Relaxed surfaces of MgZrN2 (P3m1)

Miller indices refer to the conventional cell with roughly a = 3.3 Å, c = 5.3 Å. A slab's termination, or an adsorbate's site, needn't be the most stable one. Unless it was free, the lattice is the bulk crystal's, which may come from another functional.

A (10-12) slab (7 Mg, 14 N and 7 Zr atoms), relaxed in r2SCAN with the first 12 atoms held:
28
Lattice="3.2828 0 0 0 7.8722 0 0 0 27.3015" pbc="T T F"
Mg 0 3.73 11.432
N 1.641 5.135 11.529
N 1.641 0.277 11.937
Zr 0 6.792 11.89
Mg 1.641 1.676 13.399
N 0 3.081 13.496
Zr 1.641 4.739 13.856
N 0 6.095 13.903
Mg 0 7.495 15.365
N 1.641 1.028 15.462
Zr 0 2.685 15.823
N 1.641 4.042 15.869
Mg 0 0.069 7.6
N 1.641 1.279 7.673
Zr 0 3.075 7.997
N 1.641 4.306 8.017
Mg 1.641 5.754 9.415
N 0 7.173 9.577
Zr 1.641 0.987 9.924
N 0 2.352 9.973
Mg 1.641 5.453 17.272
N 0 6.841 17.449
Zr 1.641 0.684 17.856
N 0 2.013 17.867
Mg 0 3.52 19.179
N 1.641 4.789 19.323
Zr 0 6.44 19.561
N 1.641 7.702 19.745

A (11-20) slab (7 Mg, 14 N and 7 Zr atoms), relaxed in r2SCAN:
28
Lattice="5.4443 0 0 0 5.686 0 0 0 24.8485" pbc="T T F"
N 3.374 5.477 7.478
Mg 5.28 0.31 7.555
N 1.018 1.972 7.681
Zr 2.295 3.708 7.67
Zr 2.419 0.866 8.963
N 1.019 4.737 9.042
N 3.374 2.823 9.117
Mg 5.385 2.885 9.192
Mg 5.412 0.045 10.789
N 0.991 1.917 10.823
Zr 2.439 3.751 10.824
N 3.384 5.654 10.771
Zr 2.414 0.911 12.424
N 3.411 2.833 12.424
Mg 5.429 2.834 12.424
N 1.032 4.733 12.424
N 0.991 1.917 14.026
Zr 2.439 3.751 14.025
Mg 5.412 0.045 14.059
N 3.384 5.654 14.078
N 3.374 2.823 15.731
Mg 5.385 2.885 15.656
N 1.019 4.737 15.806
Zr 2.419 0.866 15.886
N 1.018 1.972 17.168
Zr 2.295 3.708 17.178
Mg 5.28 0.31 17.293
N 3.374 5.477 17.37

A (10-11) slab (6 Mg, 12 N and 6 Zr atoms), relaxed in r2SCAN with the first 8 atoms held:
24
Lattice="3.2828 0 0 1.6414 6.1419 0 0 0 28.5373" pbc="T T F"
N 3.283 0.355 12.54
Zr 3.283 5.197 12.93
N 1.641 3.511 13.119
Mg 3.283 2.149 13.477
N 3.283 5.181 15.06
Zr 1.641 3.881 15.451
N 3.283 2.195 15.639
Mg 1.641 0.833 15.997
N 3.283 2.883 7.589
Zr 1.642 1.699 7.937
Mg 3.283 4.78 8.178
N 1.641 6.125 8.189
N 1.642 1.642 10.039
Zr 3.283 0.31 10.34
N 3.283 4.794 10.706
Mg 1.641 3.452 10.891
N 1.641 3.808 17.655
Zr 3.283 2.562 17.924
N 1.642 0.832 18.198
Mg 1.642 5.613 18.433
N 3.284 2.427 20.176
Zr 1.641 1.08 20.317
N 1.642 5.635 20.576
Mg 3.284 4.326 20.854

A (10-13) slab (7 Mg, 14 N and 7 Zr atoms), relaxed in r2SCAN with the first 10 atoms held:
28
Lattice="3.2828 0 0 1.6414 10.1185 0 0 0 25.5315" pbc="T T F"
N 3.283 6.658 10.927
Zr 1.641 8.213 11.604
N 3.283 9.535 11.913
Mg 3.283 2.902 12.089
N 1.641 4.261 12.457
Zr 3.283 5.817 13.133
N 1.641 7.139 13.442
Mg 1.641 0.505 13.619
N 3.283 1.865 13.987
Zr 1.641 3.421 14.663
Mg 3.283 0.138 7.597
N 1.641 1.293 7.912
Zr 3.283 2.969 8.577
N 1.641 4.17 8.84
Mg 3.283 7.706 9.147
N 1.641 8.984 9.279
Zr 1.641 0.543 10.095
N 3.283 1.824 10.359
Mg 1.641 5.254 10.557
N 3.283 4.789 14.923
Mg 1.641 8.273 15.114
N 3.283 9.563 15.495
Zr 3.283 1.14 16.318
N 1.641 2.396 16.434
Mg 3.283 5.94 16.579
N 1.641 7.163 16.942
Zr 3.283 8.767 17.502
N 1.641 9.932 17.935

A (10-11) slab (24 Mg, 48 N and 24 Zr atoms), relaxed in r2SCAN with the first 44 atoms held:
96
Lattice="6.3574 0 0 2.9671 12.6861 0 0 0 30.1206" pbc="T T F"
Zr 0.358 0.096 11.994
Zr 5.868 3.267 11.994
Zr 5.02 6.439 11.994
Zr 4.173 9.61 11.994
N 4.663 1.246 12.182
N 3.816 4.418 12.182
N 2.968 7.589 12.182
N 8.478 10.761 12.182
Mg 2.924 2.48 12.54
Mg 2.076 5.652 12.54
Mg 7.586 8.823 12.54
Mg 6.738 11.995 12.54
N 0.343 0.092 14.123
N 5.853 3.263 14.123
N 5.005 6.435 14.123
N 4.157 9.606 14.123
Zr 5.02 1.342 14.514
Zr 4.173 4.513 14.514
Zr 3.325 7.685 14.514
Zr 8.835 10.856 14.514
N 2.968 2.492 14.702
N 2.12 5.664 14.702
N 7.63 8.835 14.702
N 6.783 12.007 14.702
Mg 2.076 0.555 15.06
Mg 1.228 3.726 15.06
Mg 6.738 6.898 15.06
Mg 5.891 10.069 15.06
N 5.005 1.338 16.644
N 4.157 4.509 16.644
N 3.31 7.681 16.644
N 8.82 10.852 16.644
Zr 3.325 2.588 17.034
Zr 2.478 5.759 17.034
Zr 7.987 8.931 17.034
Zr 7.14 12.102 17.034
N 2.12 0.567 17.223
N 1.273 3.738 17.223
N 6.783 6.91 17.223
N 5.935 10.081 17.223
Mg 6.738 1.801 17.58
Mg 5.891 4.972 17.58
Mg 5.043 8.144 17.58
Mg 4.195 11.315 17.58
Mg 7.402 12.174 8.317
N 2.884 0.67 9.018
N 6.639 10.394 9.009
N 2.028 3.907 9.23
N 7.53 7.141 9.254
Zr 1.262 2.101 9.497
Zr 5.946 8.354 9.545
Zr 4.89 11.484 9.52
Zr 6.819 5.243 9.588
N 9.123 12.583 9.608
N 5.598 3.199 9.801
Mg 3.857 4.459 9.836
N 4.771 6.39 9.785
N 3.86 9.522 9.825
Mg 3.009 7.564 9.879
Mg 4.556 1.408 10.038
Mg 8.409 10.544 10.067
N 1.218 1.978 11.605
N 5.88 8.391 11.647
N 4.997 11.564 11.603
N 6.718 5.188 11.689
N 3.289 2.572 19.196
N 2.437 5.73 19.202
N 7.927 8.943 19.194
N 7.094 12.089 19.205
Zr 2.5 0.665 19.546
Zr 1.649 3.85 19.538
Zr 7.166 7.026 19.615
Zr 6.298 10.166 19.565
N 6.756 1.795 19.774
N 5.942 4.962 19.755
N 5.008 8.142 19.776
N 4.227 11.329 19.758
Mg 5.021 3.053 20.033
Mg 4.163 6.183 20.035
Mg 3.293 9.37 20.041
Mg 8.836 12.534 20.03
N 2.381 0.666 21.732
N 1.572 3.764 21.739
N 6.95 7 21.663
N 6.204 10.144 21.733
Zr 0.624 1.875 21.886
Zr 6.202 5.125 21.903
Zr 5.116 8.125 21.918
Zr 4.473 11.344 21.898
N 4.342 6.105 22.136
N 3.442 9.539 22.122
N 5.052 2.992 22.171
N 8.849 12.555 22.174
Mg 4.218 1.104 22.369
Mg 3.401 4.312 22.374
Mg 8.054 10.557 22.373
